Relaxed structures: Ag2CdGeTe4

In Ag2CdGeTe4, every Te atom was replaced by O, S or Se. Each began in the structure of Ag2CdGeTe4, and the atoms and the lattice relaxed within its symmetry.

Ag2CdGeTe4 (I-4), relaxed in r2SCAN (our DFT code):
{"group": "I-4", "cell": {"a": 6.427, "c": 12.508}, "sites": [["Ag", "2a", 0, 0, 0], ["Ag", "2d", 0, 0.5, 0.75], ["Cd", "2b", 0, 0, 0.5], ["Ge", "2c", 0, 0.5, 0.25], ["Te", "8g", 0.2328, 0.2588, 0.1303]]}

Ag2CdGeTe4 (I-4), relaxed in MS-PBEl (VASP):
{"group": "I-4", "cell": {"a": 6.409, "c": 12.543}, "sites": [["Ag", "2a", 0, 0, 0], ["Ag", "2d", 0, 0.5, 0.75], ["Cd", "2b", 0, 0, 0.5], ["Ge", "2c", 0, 0.5, 0.25], ["Te", "8g", 0.2337, 0.2545, 0.1299]]}

Ag2CdGeO4 (I-4), relaxed in r2SCAN (our DFT code):
{"group": "I-4", "cell": {"a": 5.102, "c": 9.243}, "sites": [["Ag", "2a", 0, 0, 0], ["Ag", "2d", 0, 0.5, 0.75], ["Cd", "2b", 0, 0, 0.5], ["Ge", "2c", 0, 0.5, 0.25], ["O", "8g", 0.1862, 0.715, 0.358]]}

Ag2CdGeO4 (I-4), relaxed in PBEsol (our DFT code):
{"group": "I-4", "cell": {"a": 5.048, "c": 9.299}, "sites": [["Ag", "2a", 0, 0, 0], ["Ag", "2d", 0, 0.5, 0.75], ["Cd", "2b", 0, 0, 0.5], ["Ge", "2c", 0, 0.5, 0.25], ["O", "8g", 0.1916, 0.7164, 0.3584]]}

Ag2CdGeS4 (I-4), relaxed in r2SCAN (our DFT code):
{"group": "I-4", "cell": {"a": 5.796, "c": 10.983}, "sites": [["Ag", "2a", 0, 0, 0], ["Ag", "2d", 0, 0.5, 0.75], ["Cd", "2b", 0, 0, 0.5], ["Ge", "2c", 0, 0.5, 0.25], ["S", "8g", 0.2242, 0.2751, 0.1348]]}

Ag2CdGeSe4 (I-4), relaxed in PBEsol (our DFT code):
{"group": "I-4", "cell": {"a": 5.964, "c": 11.562}, "sites": [["Ag", "2a", 0, 0, 0], ["Ag", "2d", 0, 0.5, 0.75], ["Cd", "2b", 0, 0, 0.5], ["Ge", "2c", 0, 0.5, 0.25], ["Se", "8g", 0.2303, 0.2627, 0.1322]]}

Ag2CdGeSe4 (I-4), relaxed in MS-PBEl (VASP):
{"group": "I-4", "cell": {"a": 6.075, "c": 11.671}, "sites": [["Ag", "2a", 0, 0, 0], ["Ag", "2d", 0, 0.5, 0.75], ["Cd", "2b", 0, 0, 0.5], ["Ge", "2c", 0, 0.5, 0.25], ["Se", "8g", 0.2274, 0.2669, 0.1329]]}
